Relaxed structures: C2/c YNbO4(010) on C2/c LaNbO4(22-1)

2 cells of YNbO4(010) on 1 of LaNbO4(22-1), with [100] along [1-10]; the film is strained by +3.7% and −3.4% in the plane and +0.0% along its normal. The learned potential PET-MAD placed the film on the substrate, for up to three pairs of terminations. DFT then relaxed up to 6 Å on each side of the interface, with the rest of the substrate held and the rest of the film rigid, and the same atoms of each slab alone.

The interface (12 La, 28 Nb, 112 O and 16 Y atoms), relaxed in r2SCAN+rVV10:
168
Lattice="6.8024 0 0 -0.2877 7.8739 0 0 0 53.76" pbc="T T F"
O 1.873 7.774 6.742
O 0.297 2.491 7.656
O 4.849 0.397 7.825
O 4.539 3.755 7.976
Nb 5.467 2.11 8.35
La 2.167 3.86 8.436
Nb 2.239 7.867 8.435
La 5.449 6.08 8.471
O 3.094 6.147 8.833
O 2.919 1.815 9.111
O 0.496 7.464 9.134
O 0.176 4.456 9.734
O 5.694 1.825 10.176
O 5.033 6.434 10.719
O 2.733 4.317 10.765
O 2.504 7.765 11.098
Nb 3.298 6.074 11.343
La 0.306 0.206 11.431
La 3.699 2.14 11.53
Nb 0.369 4.144 11.566
O 1.194 2.456 11.947
O 0.948 5.864 12.148
O 5.445 3.862 12.168
O 5.133 0.619 12.861
O 3.536 5.842 13.16
O 0.923 0.578 13.868
O 3.213 2.645 13.851
O 0.655 4.026 14.092
Nb 1.478 2.327 14.419
La 4.968 4.301 14.522
La 1.587 6.273 14.58
Nb 5.365 0.374 14.683
O 5.901 6.549 15.01
O 5.92 2.123 15.234
O 3.631 0.056 15.251
O 3.02 4.733 15.942
O 1.71 2.082 16.241
O 5.612 4.692 16.948
O 1.099 6.758 16.931
O 5.631 0.266 17.172
Nb 6.166 6.441 17.499
La 3.142 0.541 17.602
La 6.564 2.513 17.661
Nb 3.252 4.487 17.763
O 4.075 2.789 18.09
O 1.517 4.17 18.331
O 3.806 6.236 18.314
O 1.194 0.972 19.022
O 6.399 6.195 19.321
O 3.782 0.93 20.04
O 6.073 2.959 20.016
O 3.533 4.386 20.229
Nb 4.335 2.684 20.589
La 1.038 4.656 20.66
Nb 1.46 0.752 20.834
La 4.437 6.616 20.779
O 1.95 6.919 21.191
O 6.52 0.404 21.398
O 2.03 2.5 21.364
O 5.845 4.986 22.014
O 4.537 2.415 22.424
O 1.76 5.027 23.124
O 3.89 7.167 23.191
O 1.728 0.736 23.379
La 6.039 0.865 23.67
Nb 2.118 6.847 23.744
Nb 6.261 4.767 23.815
La 2.666 2.965 23.854
O 0.259 3.038 23.962
O -0.052 6.583 24.088
O 4.61 4.441 24.624
O 2.212 6.81 25.572
O 3.675 1.255 25.974
O 6.407 0.827 26.084
O 2.599 4.056 26.142
O -0.058 4.731 26.079
Y 1.637 0.542 26.942
Y 4.654 4.638 26.891
Nb 4.949 0.797 27.241
Nb 1.294 4.599 27.302
O 4.644 6.763 27.785
O 4.841 2.609 28.008
O 1.37 2.736 28.015
O 1.228 6.476 28.055
O 3.169 0.572 28.656
O 6.612 0.817 28.727
O 6.392 4.501 28.724
O 3.109 4.791 28.69
Nb 6.531 2.66 29.443
Nb 2.974 6.604 29.41
Y 6.399 6.599 29.746
Y 3.124 2.669 29.754
O 4.351 6.983 30.581
O 5.163 2.285 30.651
O 1.087 3.047 30.656
O 1.651 6.256 30.653
O 0.149 0.32 31.483
O 2.857 1.081 31.484
O 3.406 4.257 31.483
O 6.115 5.018 31.484
Y 4.905 0.699 32.376
Y 1.36 4.635 32.376
Nb 1.503 0.698 32.682
Nb 4.76 4.635 32.682
O 1.311 2.482 33.443
O 4.954 2.851 33.44
O 4.568 6.419 33.443
O 1.409 6.788 33.44
O 6.484 0.515 34.142
O 3.326 0.881 34.145
O 2.939 4.452 34.142
O 6.583 4.818 34.145
Nb 3.13 2.666 34.902
Nb 6.388 6.603 34.902
Y 6.533 2.667 35.209
Y 2.988 6.604 35.209
O 1.778 2.29 36.103
O 4.485 3.047 36.101
O 5.035 6.227 36.103
O 0.94 6.984 36.101
O 3.55 0.32 36.946
O 6.258 1.081 36.947
O 0.005 4.257 36.946
O 2.713 5.018 36.947
Y 1.504 0.699 37.839
Y 4.761 4.635 37.839
Nb 4.904 0.698 38.145
Nb 1.359 4.635 38.145
O 4.712 2.482 38.907
O 1.553 2.851 38.903
O 1.167 6.419 38.907
O 4.81 6.788 38.903
O 3.082 0.515 39.605
O 6.727 0.881 39.609
O 6.34 4.452 39.605
O 3.182 4.818 39.609
Nb 6.532 2.666 40.365
Nb 2.987 6.603 40.365
Y 3.131 2.667 40.672
Y 6.389 6.604 40.672
O 5.179 2.29 41.567
O 1.084 3.047 41.564
O 1.634 6.227 41.567
O 4.341 6.984 41.564
O 0.135 0.331 42.435
O 2.868 1.069 42.437
O 3.392 4.268 42.435
O 6.125 5.006 42.437
Y 4.903 0.699 43.314
Y 1.358 4.636 43.314
Nb 1.5 0.699 43.621
Nb 4.758 4.636 43.621
O 1.332 2.517 44.323
O 4.927 2.819 44.32
O 4.59 6.454 44.323
O 1.382 6.756 44.32
O 6.566 0.559 45.158
O 3.236 0.839 45.162
O 3.021 4.496 45.158
O 6.493 4.776 45.162
Nb 3.126 2.667 45.913
Nb 6.384 6.604 45.913
Y 6.528 2.668 46.004
Y 2.983 6.606 46.004
O 1.686 2.65 47.024
O 4.567 2.684 47.023
O 1.022 6.621 47.023
O 4.943 6.587 47.024

The strained slab of C2/c YNbO4(010) alone (16 Nb, 64 O and 16 Y atoms), relaxed in r2SCAN+rVV10:
96
Lattice="6.8024 0 0 -0.2877 7.8739 0 0 0 34.56" pbc="T T F"
O 3.472 0.671 6.792
O 6.345 0.708 6.792
O -0.074 4.608 6.792
O 2.799 4.645 6.792
Y 1.507 0.689 7.794
Y 4.763 4.626 7.794
Nb 4.908 0.689 7.903
Nb 1.362 4.627 7.903
O 4.811 2.528 8.65
O 1.46 2.788 8.649
O 1.266 6.465 8.65
O 4.718 6.725 8.649
O 3.116 0.548 9.487
O 6.701 0.831 9.487
O 6.373 4.485 9.487
O 3.156 4.768 9.487
Nb 6.538 2.658 10.177
Nb 2.993 6.595 10.177
Y 3.137 2.658 10.488
Y 6.394 6.595 10.488
O 5.174 2.293 11.37
O 1.099 3.024 11.369
O 1.629 6.23 11.37
O 4.357 6.961 11.369
O 0.154 0.31 12.238
O 2.863 1.071 12.24
O 3.412 4.247 12.238
O 6.12 5.008 12.24
Y 4.91 0.688 13.132
Y 1.365 4.625 13.132
Nb 1.508 0.688 13.438
Nb 4.766 4.625 13.438
O 1.316 2.472 14.199
O 4.96 2.841 14.196
O 4.573 6.409 14.199
O 1.414 6.778 14.196
O 6.489 0.505 14.898
O 3.332 0.871 14.901
O 2.944 4.442 14.898
O 6.589 4.808 14.901
Nb 3.136 2.656 15.658
Nb 6.393 6.593 15.658
Y 6.538 2.657 15.965
Y 2.993 6.594 15.965
O 1.783 2.28 16.859
O 4.491 3.037 16.857
O 5.04 6.217 16.859
O 0.946 6.974 16.857
O 3.555 0.31 17.702
O 6.264 1.071 17.703
O 0.01 4.247 17.702
O 2.719 5.008 17.703
Y 1.509 0.688 18.595
Y 4.767 4.625 18.595
Nb 4.91 0.688 18.901
Nb 1.364 4.625 18.901
O 4.717 2.472 19.662
O 1.558 2.841 19.659
O 1.172 6.409 19.662
O 4.816 6.778 19.659
O 3.088 0.505 20.361
O 6.733 0.871 20.364
O 6.345 4.442 20.361
O 3.188 4.808 20.364
Nb 6.537 2.656 21.121
Nb 2.992 6.593 21.121
Y 3.137 2.657 21.428
Y 6.394 6.594 21.428
O 5.184 2.28 22.323
O 1.09 3.037 22.32
O 1.639 6.217 22.323
O 4.347 6.974 22.32
O 0.14 0.321 23.191
O 2.874 1.06 23.192
O 3.397 4.258 23.191
O 6.131 4.996 23.192
Y 4.909 0.689 24.07
Y 1.364 4.626 24.07
Nb 1.506 0.689 24.377
Nb 4.763 4.626 24.377
O 1.338 2.507 25.079
O 4.932 2.809 25.076
O 4.595 6.444 25.079
O 1.387 6.746 25.076
O 6.572 0.549 25.914
O 3.241 0.829 25.918
O 3.026 4.486 25.914
O 6.499 4.766 25.918
Nb 3.132 2.657 26.669
Nb 6.389 6.594 26.669
Y 6.534 2.658 26.76
Y 2.989 6.596 26.76
O 1.691 2.64 27.78
O 4.573 2.674 27.779
O 1.028 6.611 27.779
O 4.949 6.577 27.78
